Relaxed structures: Cmcm La3TaO7(110) on P-3m1 AgScSe2(10-10)

1 cell of La3TaO7(110) on 2 of AgScSe2(10-10), with [1-10] along [0001]; the film is strained by +0.3% and −2.1% in the plane and +0.9% along its normal. The learned potential PET-MAD placed the film on the substrate, for up to three pairs of terminations. DFT then relaxed up to 6 Å on each side of the interface, with the rest of the substrate held and the rest of the film rigid, and the same atoms of each slab alone.

The interface (14 Ag, 18 La, 42 O, 14 Sc, 28 Se and 6 Ta atoms), relaxed in r2SCAN+rVV10:
122
Lattice="0 6.591 0 -7.7702 0 0 0 0 57.6" pbc="T T F"
Se -5.827 1.601 6.85
Se -1.942 1.601 6.85
Sc -3.886 2.927 8.033
Sc -0.001 2.927 8.033
Ag -3.889 6.527 8.091
Ag -0.004 6.527 8.091
Se -5.829 4.685 8.945
Se -1.944 4.685 8.945
Se -3.885 1.694 10.329
Se 0 1.694 10.329
Sc -5.828 3.292 11.33
Sc -1.943 3.292 11.33
Ag -5.83 6.482 11.269
Ag -1.945 6.482 11.269
Se -3.885 4.833 12.442
Se 0 4.833 12.442
Se -5.828 1.758 13.564
Se -1.942 1.758 13.564
Ag -3.885 0 14.685
Ag 0 0 14.685
Sc -3.885 3.295 14.685
Sc 0 3.295 14.685
Se -5.828 4.833 15.807
Se -1.942 4.833 15.807
Se -3.885 1.758 16.928
Se 0 1.758 16.928
Ag -5.828 0 18.05
Ag -1.942 0 18.05
Sc -5.828 3.295 18.05
Sc -1.942 3.295 18.05
Se -3.885 4.833 19.171
Se 0 4.833 19.171
Se -5.828 1.758 20.293
Se -1.942 1.758 20.293
Ag -3.885 0 21.414
Ag 0 0 21.414
Sc -3.885 3.295 21.414
Sc 0 3.295 21.414
Se -5.828 4.833 22.536
Se -1.942 4.833 22.536
Se -3.885 1.758 23.657
Se 0 1.758 23.657
Sc -5.825 3.311 24.735
Ag -5.925 0.073 24.814
Sc -1.934 3.321 24.769
Ag -1.837 0.065 24.898
Se -3.904 4.977 25.736
Se -7.73 4.771 25.853
Se -2.047 1.944 27.118
Se -5.816 1.908 27.157
Ag -0.066 0.125 27.657
Sc -3.868 3.68 27.941
Ag -4.211 0.062 28.138
Sc -7.745 3.338 28.532
Se -1.912 5.22 29.067
Se -5.596 4.791 29.561
O -0.371 2.305 30.058
La -7.634 0.251 31.343
La -2.005 3.283 31.498
O -0.521 4.812 32.12
O -1.874 1.123 32.368
O -5.788 0.647 32.614
O -2.375 3.365 33.845
O -0.031 1.926 34.087
O -5.514 3.367 34.081
La -4.05 5.272 34.122
Ta -1.97 1.442 34.36
Ta -5.919 1.494 34.358
La -0.016 4.459 34.419
O -3.91 1.191 34.644
O -1.779 6.149 34.729
O -6.123 6.125 34.961
O -6.098 1.769 36.339
O -1.742 1.83 36.265
O -3.908 4.965 36.352
O -0.109 4.7 36.73
La -3.947 2.704 36.985
La -5.887 6.007 37.446
La -2.002 6.01 37.444
La -0.061 2.723 37.905
O -3.942 0.691 38.115
O -0.053 0.473 38.434
O -5.625 3.578 38.649
O -2.282 3.587 38.649
O -0.06 4.207 40.187
O -5.608 5.857 40.197
O -2.258 5.863 40.2
La -3.944 1.066 40.423
Ta -5.887 3.949 40.594
Ta -2.002 3.949 40.594
La -0.057 0.24 40.765
O -6.165 2.041 40.987
O -1.742 2.036 40.982
O -3.946 3.68 40.998
O -6.152 4.325 42.539
O -1.728 4.31 42.54
O -3.947 0.835 42.755
O -0.06 0.617 43.073
La -3.947 5.177 43.285
La -5.887 1.889 43.746
La -2.002 1.892 43.745
La -0.061 5.196 44.206
O -3.942 3.164 44.416
O -0.031 2.934 44.829
O -5.588 6.038 44.887
O -2.25 6.097 44.869
O -2.249 1.772 46.285
O -0.023 0.101 46.384
O -5.636 1.749 46.368
La -3.915 3.449 46.773
Ta -5.872 6.444 46.79
Ta -1.975 6.4 46.839
La -0.111 2.624 47.057
O -1.638 4.514 47.14
O -6.22 4.527 47.261
O -3.907 6.092 47.267
O -1.7 0.577 48.574
O -6.045 0.256 48.692
O -4.527 3.047 49.12
La -3.844 0.873 49.506
La -5.929 4.686 49.751
O -4.527 5.817 50.794

The strained slab of Cmcm La3TaO7(110) alone (18 La, 42 O and 6 Ta atoms), relaxed in r2SCAN+rVV10:
66
Lattice="0 6.591 0 -7.7702 0 0 0 0 33.6" pbc="T T F"
O -0.629 2.092 6.556
La -2.058 3.208 7.606
La -7.733 0.426 7.865
O -0.629 4.841 8.228
O -2.154 1.069 8.659
O -5.605 0.633 8.853
O -0.033 1.805 10.108
O -2.344 3.377 10.085
O -5.541 3.374 10.235
La -4.035 5.288 10.331
Ta -5.889 1.493 10.561
Ta -2.007 1.462 10.584
La -0.055 4.445 10.591
O -3.921 1.217 10.988
O -1.776 6.157 10.976
O -6.149 6.123 11.147
O -6.143 1.797 12.518
O -1.71 1.865 12.481
O -3.926 4.968 12.559
O -0.113 4.692 12.906
La -3.954 2.708 13.188
La -5.893 6.011 13.649
La -2.009 6.014 13.647
La -0.068 2.727 14.109
O -3.949 0.695 14.319
O -0.059 0.477 14.637
O -5.631 3.582 14.852
O -2.289 3.591 14.853
O -0.066 4.211 16.39
O -5.615 5.861 16.4
O -2.264 5.867 16.404
La -3.95 1.071 16.627
Ta -5.894 3.954 16.797
Ta -2.009 3.954 16.798
La -0.064 0.244 16.968
O -6.171 2.045 17.191
O -1.748 2.04 17.186
O -3.952 3.684 17.201
O -6.159 4.329 18.742
O -1.735 4.314 18.743
O -3.954 0.839 18.959
O -0.067 0.621 19.276
La -3.954 5.181 19.489
La -5.893 1.893 19.95
La -2.009 1.896 19.948
La -0.068 5.2 20.41
O -3.949 3.168 20.619
O -0.038 2.938 21.032
O -5.595 6.042 21.091
O -2.257 6.101 21.072
O -2.255 1.776 22.488
O -0.029 0.105 22.588
O -5.643 1.753 22.572
La -3.922 3.453 22.977
Ta -5.878 6.448 22.993
Ta -1.982 6.404 23.042
La -0.117 2.628 23.26
O -1.645 4.518 23.343
O -6.227 4.531 23.465
O -3.913 6.096 23.47
O -1.707 0.581 24.777
O -6.051 0.26 24.896
O -4.533 3.051 25.324
La -3.851 0.878 25.71
La -5.935 4.69 25.955
O -4.533 5.821 26.997

The interface (14 Ag, 18 La, 42 O, 14 Sc, 28 Se and 6 Ta atoms), relaxed in r2SCAN+rVV10:
122
Lattice="0 6.591 0 -7.7702 0 0 0 0 60.48" pbc="T T F"
Se -5.827 1.601 7.936
Se -1.942 1.601 7.936
Sc -3.886 2.927 9.119
Sc -0.001 2.927 9.119
Ag -3.889 6.527 9.176
Ag -0.004 6.527 9.176
Se -5.829 4.685 10.031
Se -1.944 4.685 10.031
Se -3.885 1.694 11.415
Se 0 1.694 11.415
Sc -5.828 3.292 12.416
Sc -1.943 3.292 12.416
Ag -5.83 6.482 12.355
Ag -1.945 6.482 12.355
Se -3.885 4.833 13.528
Se 0 4.833 13.528
Se -5.828 1.758 14.649
Se -1.942 1.758 14.649
Ag -3.885 0 15.771
Ag 0 0 15.771
Sc -3.885 3.295 15.771
Sc 0 3.295 15.771
Se -5.828 4.833 16.892
Se -1.942 4.833 16.892
Se -3.885 1.758 18.014
Se 0 1.758 18.014
Ag -5.828 0 19.135
Ag -1.942 0 19.135
Sc -5.828 3.295 19.135
Sc -1.942 3.295 19.135
Se -3.885 4.833 20.257
Se 0 4.833 20.257
Se -5.828 1.758 21.378
Se -1.942 1.758 21.378
Ag -3.885 0 22.5
Ag 0 0 22.5
Sc -3.885 3.295 22.5
Sc 0 3.295 22.5
Se -5.828 4.833 23.622
Se -1.942 4.833 23.622
Se -3.885 1.758 24.743
Se 0 1.758 24.743
Sc -5.82 3.312 25.835
Sc -1.949 3.319 25.847
Ag -5.747 0.078 25.899
Ag -2.035 0.076 25.957
Se -7.761 4.961 26.817
Se -3.9 4.796 26.915
Se -5.838 1.927 28.248
Se -1.877 1.945 28.212
Ag -3.86 0.063 28.806
Sc -0.014 3.692 29.046
Ag -7.657 0.15 29.102
Sc -3.883 3.388 29.578
Se -1.922 5.186 30.262
Se -5.977 4.97 30.428
O -3.614 2.39 31.157
La -4.265 0.338 32.289
La -2.253 3.355 32.85
O -3.653 4.957 33.183
O -2.604 1.254 33.777
O -5.573 0.687 34.063
O -0.163 1.917 35.335
O -2.299 3.493 35.258
O -5.695 3.423 35.506
La -4.126 5.29 35.511
Ta -2.12 1.523 35.738
Ta -6.067 1.534 35.753
La -0.102 4.545 35.855
O -1.829 6.227 36.027
O -4.025 1.319 36.196
O -6.263 6.188 36.358
O -6.269 1.826 37.726
O -1.838 1.874 37.653
O -3.999 4.998 37.835
O -0.218 4.713 38.063
La -4.064 2.734 38.388
La -6.003 6.037 38.849
La -2.119 6.04 38.847
La -0.178 2.753 39.309
O -4.059 0.721 39.519
O -0.17 0.503 39.837
O -5.741 3.608 40.052
O -2.399 3.617 40.053
O -0.176 4.237 41.59
O -5.725 5.887 41.6
O -2.374 5.893 41.603
La -4.061 1.097 41.827
Ta -6.004 3.979 41.997
Ta -2.119 3.98 41.998
La -0.174 0.271 42.169
O -6.281 2.071 42.391
O -1.858 2.066 42.386
O -4.062 3.71 42.401
O -1.845 4.34 43.943
O -6.269 4.355 43.942
O -4.064 0.865 44.159
O -0.177 0.647 44.476
La -4.064 5.207 44.689
La -6.003 1.919 45.15
La -2.119 1.922 45.148
La -0.178 5.226 45.61
O -4.059 3.194 45.819
O -0.116 2.967 46.21
O -5.723 6.073 46.292
O -2.391 6.104 46.281
O -2.368 1.774 47.662
O -0.145 0.043 47.767
O -5.692 1.744 47.851
La -3.985 3.43 48.069
Ta -5.975 6.437 48.212
Ta -2.146 6.425 48.248
La -0.193 2.707 48.534
O -1.804 4.528 48.545
O -4.046 6.016 48.617
O -6.191 4.473 48.679
O -1.727 0.641 49.968
O -6.455 0.193 50.094
O -7.33 2.968 50.977
La -5.986 4.71 51.186
La -0.281 0.927 51.663
O -7.105 5.79 52.602

The strained slab of Cmcm La3TaO7(110) alone (18 La, 42 O and 6 Ta atoms), relaxed in r2SCAN+rVV10:
66
Lattice="0 6.591 0 -7.7702 0 0 0 0 34.56" pbc="T T F"
O -3.209 2.188 6.629
La -4.15 0.439 7.601
La -2.114 3.249 8.109
O -3.446 4.997 8.318
O -2.564 1.192 9.151
O -5.575 0.694 9.326
O -0.148 1.917 10.637
O -2.304 3.475 10.584
O -5.674 3.421 10.722
La -4.071 5.274 10.747
Ta -6.03 1.53 11.034
Ta -2.087 1.521 11.07
La -0.086 4.544 11.153
O -1.81 6.215 11.38
O -4.015 1.317 11.499
O -6.233 6.181 11.621
O -6.257 1.838 12.998
O -1.825 1.862 12.985
O -3.988 4.996 13.083
O -0.187 4.714 13.354
La -4.047 2.735 13.672
La -5.986 6.039 14.133
La -2.102 6.042 14.132
La -0.161 2.755 14.593
O -4.042 0.723 14.803
O -0.153 0.505 15.122
O -5.724 3.61 15.337
O -2.382 3.619 15.337
O -0.16 4.239 16.875
O -5.708 5.889 16.884
O -2.357 5.895 16.888
La -4.044 1.098 17.111
Ta -5.987 3.981 17.281
Ta -2.102 3.982 17.282
La -0.157 0.273 17.453
O -6.264 2.073 17.675
O -1.841 2.068 17.67
O -4.045 3.712 17.686
O -1.828 4.342 19.228
O -6.252 4.357 19.226
O -4.047 0.867 19.443
O -0.16 0.648 19.76
La -4.047 5.209 19.973
La -5.986 1.921 20.434
La -2.102 1.924 20.433
La -0.161 5.228 20.894
O -4.042 3.196 21.104
O -0.099 2.969 21.494
O -5.706 6.075 21.576
O -2.374 6.106 21.566
O -2.351 1.776 22.947
O -0.128 0.045 23.051
O -5.675 1.745 23.136
La -3.968 3.432 23.354
Ta -5.958 6.439 23.496
Ta -2.129 6.427 23.532
La -0.176 2.709 23.818
O -1.787 4.53 23.83
O -4.029 6.018 23.902
O -6.174 4.475 23.964
O -1.71 0.643 25.252
O -6.438 0.195 25.378
O -7.313 2.969 26.261
La -5.969 4.712 26.47
La -0.264 0.928 26.947
O -7.088 5.792 27.886

The interface (14 Ag, 18 La, 42 O, 14 Sc, 28 Se and 6 Ta atoms), relaxed in r2SCAN+rVV10:
122
Lattice="0 6.591 0 -7.7702 0 0 0 0 56" pbc="T T F"
Se -5.827 1.601 6.659
Se -1.942 1.601 6.659
Sc -3.886 2.927 7.842
Sc -0.001 2.927 7.842
Ag -3.889 6.527 7.899
Ag -0.004 6.527 7.899
Se -5.829 4.685 8.754
Se -1.944 4.685 8.754
Se -3.885 1.694 10.138
Se 0 1.694 10.138
Sc -5.828 3.292 11.138
Sc -1.943 3.292 11.138
Ag -5.83 6.482 11.077
Ag -1.945 6.482 11.077
Se -3.885 4.833 12.25
Se 0 4.833 12.25
Se -5.828 1.758 13.372
Se -1.942 1.758 13.372
Ag -3.885 0 14.493
Ag 0 0 14.493
Sc -3.885 3.295 14.493
Sc 0 3.295 14.493
Se -5.828 4.833 15.615
Se -1.942 4.833 15.615
Se -3.885 1.758 16.736
Se 0 1.758 16.736
Ag -5.828 0 17.858
Ag -1.942 0 17.858
Sc -5.828 3.295 17.858
Sc -1.942 3.295 17.858
Se -3.885 4.833 18.98
Se 0 4.833 18.98
Se -5.828 1.758 20.101
Se -1.942 1.758 20.101
Ag -3.885 0 21.223
Ag 0 0 21.223
Sc -3.885 3.295 21.223
Sc 0 3.295 21.223
Se -5.828 4.833 22.344
Se -1.942 4.833 22.344
Se -3.885 1.758 23.466
Se 0 1.758 23.466
Sc -1.908 3.325 24.549
Ag -1.838 0.073 24.63
Sc -5.865 3.33 24.567
Ag -5.945 0.095 24.716
Se -3.881 4.947 25.485
Se -0.007 4.825 25.668
Se -1.926 1.944 26.948
Se -5.845 1.95 27.012
Ag -3.841 0.187 27.644
Sc -3.865 3.648 27.679
Ag -0.106 6.588 27.736
Sc -0.057 3.322 28.519
Se -5.745 5.134 28.924
Se -2.09 5.045 29.053
O -7.698 2.281 30.053
La -6.201 0.967 31.058
La -4.01 4.527 31.458
O -4.495 2.38 31.692
O -6.16 5.38 32.102
O -1.949 4.825 32.454
O -6.494 1.067 33.465
O -4.137 6.073 33.633
O -1.905 1.03 33.842
La -0.437 2.946 33.767
Ta -6.152 5.724 34.031
La -4.19 2.055 34.149
Ta -2.262 5.738 34.117
O -5.879 3.836 34.379
O -0.263 5.472 34.488
O -2.536 3.771 34.696
O -5.804 6.194 35.91
O -0.246 2.64 36.036
O -2.484 6.021 36.074
O -4.25 2.372 36.435
La -0.303 0.381 36.693
La -6.128 3.688 37.152
La -2.242 3.685 37.153
La -4.187 0.4 37.613
O -0.298 4.959 37.823
O -4.178 4.741 38.142
O -6.408 1.264 38.357
O -1.98 1.255 38.357
O -4.185 1.884 39.895
O -6.383 3.54 39.908
O -1.963 3.534 39.904
La -0.299 5.335 40.131
Ta -6.128 1.627 40.302
Ta -2.242 1.627 40.301
La -4.183 4.509 40.473
O -0.301 1.358 40.706
O -5.867 6.305 40.69
O -2.52 6.31 40.695
O -5.854 1.988 42.248
O -2.507 2.002 42.246
O -0.303 5.103 42.463
O -4.186 4.885 42.78
La -0.303 2.854 42.993
La -6.128 6.161 43.453
La -2.242 6.158 43.454
La -4.187 2.873 43.914
O -0.298 0.841 44.124
O -4.122 0.613 44.493
O -6.366 3.872 44.51
O -1.921 3.723 44.667
O -6.447 6.032 46.094
O -4.131 4.387 46.152
O -1.94 6.005 46.26
La -0.274 1.204 46.423
Ta -6.095 4.078 46.489
O -5.8 2.188 46.579
Ta -2.231 4.126 46.55
La -4.296 0.335 46.907
O -2.523 2.19 46.987
O -0.242 3.781 46.959
O -5.856 4.67 48.312
O -2.241 4.378 48.562
O -0.582 0.744 48.869
La -0.124 5.221 49.002
O -4.062 0.926 49.128
La -2.453 2.105 49.38

The strained slab of Cmcm La3TaO7(110) alone (18 La, 42 O and 6 Ta atoms), relaxed in r2SCAN+rVV10:
66
Lattice="0 6.591 0 -7.7702 0 0 0 0 32" pbc="T T F"
La -6.43 1.149 6.914
O -0.233 2.445 7.194
O -4.57 2.458 7.382
La -3.864 4.592 7.409
O -5.996 5.506 7.746
O -2.027 5.879 7.817
O -6.484 1.082 9.313
La -0.381 2.95 9.414
O -2.684 3.941 9.504
O -4.143 6.197 9.48
Ta -2.152 5.929 9.72
La -4.215 2.085 9.796
Ta -6.07 5.753 9.751
O -1.924 1.205 9.988
O -5.844 3.871 10.043
O -0.258 5.456 10.04
O -2.443 5.808 11.737
O -5.862 6.121 11.668
O -0.251 2.69 11.835
O -4.181 2.406 12.104
La -0.297 0.393 12.395
La -6.122 3.699 12.854
La -2.236 3.696 12.856
La -4.181 0.412 13.316
O -0.292 4.971 13.526
O -4.173 4.753 13.844
O -6.402 1.276 14.06
O -1.974 1.267 14.059
O -4.18 1.896 15.597
O -1.958 3.546 15.607
O -6.377 3.552 15.611
La -0.293 5.346 15.834
Ta -6.122 1.639 16.005
Ta -2.237 1.639 16.004
La -4.177 4.521 16.176
O -0.295 1.369 16.408
O -5.862 6.316 16.393
O -2.514 6.321 16.398
O -2.502 2.014 17.949
O -5.848 1.999 17.95
O -0.297 5.115 18.166
O -4.18 4.897 18.483
La -0.297 2.866 18.696
La -6.122 6.172 19.155
La -2.236 6.17 19.157
La -4.181 2.885 19.617
O -0.292 0.853 19.827
O -4.117 0.624 20.196
O -6.36 3.884 20.212
O -1.916 3.735 20.37
O -6.441 6.043 21.797
O -4.126 4.398 21.855
O -1.935 6.017 21.963
La -0.269 1.215 22.125
Ta -6.089 4.089 22.192
O -5.794 2.2 22.282
Ta -2.225 4.138 22.253
La -4.29 0.347 22.61
O -2.518 2.202 22.689
O -0.236 3.793 22.662
O -5.85 4.682 24.015
O -2.235 4.389 24.265
O -0.576 0.755 24.571
La -0.118 5.232 24.705
O -4.057 0.938 24.83
La -2.447 2.117 25.082
